Relaxed surfaces of Ga2MgGeSb4 (I-4)

Miller indices refer to the conventional cell with roughly a = 6.2 Å, c = 12.3 Å. A slab's termination, or an adsorbate's site, needn't be the most stable one. Unless it was free, the lattice is the bulk crystal's, which may come from another functional.

A (100) slab (8 Ga, 4 Ge, 4 Mg and 16 Sb atoms), relaxed in r2SCAN:
32
Lattice="6.2313 0 0 0 12.4304 0 0 0 26.6968" pbc="T T F"
Sb 5.074 2.24 7.218
Sb 0.829 4.376 7.217
Ga 2.989 3.365 8.613
Ge 5.878 6.317 8.763
Ga 5.931 0.612 9.102
Mg 4.025 8.258 9.072
Sb 4.723 10.873 10.146
Sb 1.86 1.5 10.202
Sb 1.524 7.637 10.21
Sb 4.443 4.73 10.359
Mg 6.207 3.037 11.653
Ga 0.09 9.332 11.699
Ge 3.173 12.309 11.839
Ga 3.006 6.249 11.939
Sb 4.731 7.767 13.306
Sb 1.582 10.797 13.306
Sb 4.616 1.552 13.391
Sb 1.534 4.582 13.391
Ga 0.11 0.034 14.758
Ge 6.174 6.094 14.857
Ga 3.025 3.116 14.998
Mg 3.14 9.252 15.044
Sb 4.904 10.945 16.338
Sb 1.592 1.422 16.487
Sb 1.255 7.715 16.495
Sb 4.624 4.657 16.55
Mg 5.322 2.043 17.625
Ga 3.416 6.827 17.595
Ge 3.469 0.102 17.934
Ga 0.127 9.58 18.084
Sb 4.273 8.455 19.479
Sb 2.287 10.591 19.48

A (102) slab (10 Ga, 5 Ge, 5 Mg and 20 Sb atoms), relaxed in r2SCAN with the first 8 atoms held:
40
Lattice="6.2313 0 0 0 17.6021 0 0 0 23.2125" pbc="T T F"
Sb 1.612 0.013 11.56
Ga 3.116 2.195 11.602
Ga 3.116 6.595 11.602
Sb 1.504 8.754 11.621
Mg 3.116 10.996 11.602
Sb 1.515 13.246 11.575
Ge 3.116 15.396 11.602
Sb 1.601 4.368 11.652
Sb 1.724 4.401 6.779
Sb 1.339 13.078 6.937
Sb 1.18 0.286 6.97
Sb 1.332 8.78 7.115
Mg 2.567 15.499 7.569
Ga 2.736 6.625 7.748
Ge 2.715 2.216 7.759
Ga 2.69 11.004 7.775
Mg 0.19 4.373 9.202
Ga 0.112 13.26 9.271
Sb 4.709 6.598 9.438
Ge 6.2 8.806 9.423
Sb 4.782 11.059 9.392
Sb 4.685 15.362 9.385
Ga 0.022 17.535 9.393
Sb 4.702 2.165 9.46
Sb 4.699 2.204 13.742
Ge 6.227 4.404 13.814
Sb 4.676 6.583 13.818
Sb 4.832 10.959 13.817
Ga 6.221 13.257 13.776
Sb 4.674 15.424 13.783
Ga 0.057 8.689 13.866
Mg 0.222 0.012 14.04
Ge 2.756 11.046 15.333
Ga 2.671 2.174 15.47
Ga 2.695 15.413 15.494
Mg 2.603 6.489 15.663
Sb 1.415 13.175 16.098
Sb 1.11 4.186 16.212
Sb 1.404 8.992 16.157
Sb 1.66 17.574 16.48

A (110) slab (6 Ga, 3 Ge, 3 Mg and 12 Sb atoms), relaxed in r2SCAN with the first 8 atoms held:
24
Lattice="7.6186 0 0 -2.522 7.1891 0 0 0 25.4122" pbc="T T F"
Ga 0 0 11.635
Ge 2.548 3.595 11.635
Sb 2.563 6.275 11.566
Sb 0.024 2.693 11.704
Mg 3.809 0 13.838
Sb 3.842 2.761 13.83
Ga -1.261 3.595 13.838
Sb -1.307 6.244 13.846
Sb 0.03 2.636 6.732
Sb 2.481 6.396 7.098
Ge 7.339 0.28 7.794
Ga 2.176 3.794 7.795
Mg -1.128 3.44 9.247
Ga 1.269 7.17 9.414
Sb 3.817 2.639 9.49
Sb -1.224 6.251 9.46
Sb 0.039 2.678 15.967
Ge 5.092 7.18 16.045
Ga 2.609 3.534 16.116
Sb 2.581 6.245 16.13
Ga 3.478 0.328 17.738
Mg 5.978 3.781 17.868
Sb -1.406 6.532 18.33
Sb 3.477 2.796 18.498

A (121) slab (8 Ga, 4 Ge, 4 Mg and 16 Sb atoms), relaxed in r2SCAN with the first 12 atoms held:
32
Lattice="7.6186 0 0 0.0263 11.6491 0 0 0 24.8249" pbc="T T F"
Sb 5.081 5.867 10.584
Ga 2.548 4.994 10.867
Sb 3.882 10.027 11.182
Mg 1.287 9.155 11.547
Sb 2.524 2.475 11.822
Ge 7.619 1.667 12.226
Sb 1.254 6.602 12.598
Ga 6.358 5.827 12.906
Sb 7.63 10.861 13.304
Ga 5.097 9.988 13.586
Sb 6.404 3.372 13.901
Mg 3.809 2.5 14.266
Sb 3.626 9.031 7.268
Sb 2.752 0.159 7.7
Ga 1.672 7.465 8.093
Sb 1.878 4.904 8.245
Ga 0.414 11.499 8.78
Mg 6.952 4.376 9.126
Sb 7.437 9 9.065
Ge 4.933 8.34 9.53
Sb 6.369 1.67 9.83
Ga 3.802 0.774 10.116
Sb 5.009 7.421 14.564
Ge 2.469 6.587 14.965
Sb 3.824 11.617 15.28
Ga 1.358 10.615 15.676
Ga 0.562 2.998 15.833
Sb 2.735 4.291 16.291
Mg 6.53 8.281 16.688
Ge 5.831 10.909 16.815
Sb 1.645 8.249 16.862
Sb 0.181 0.823 17.334
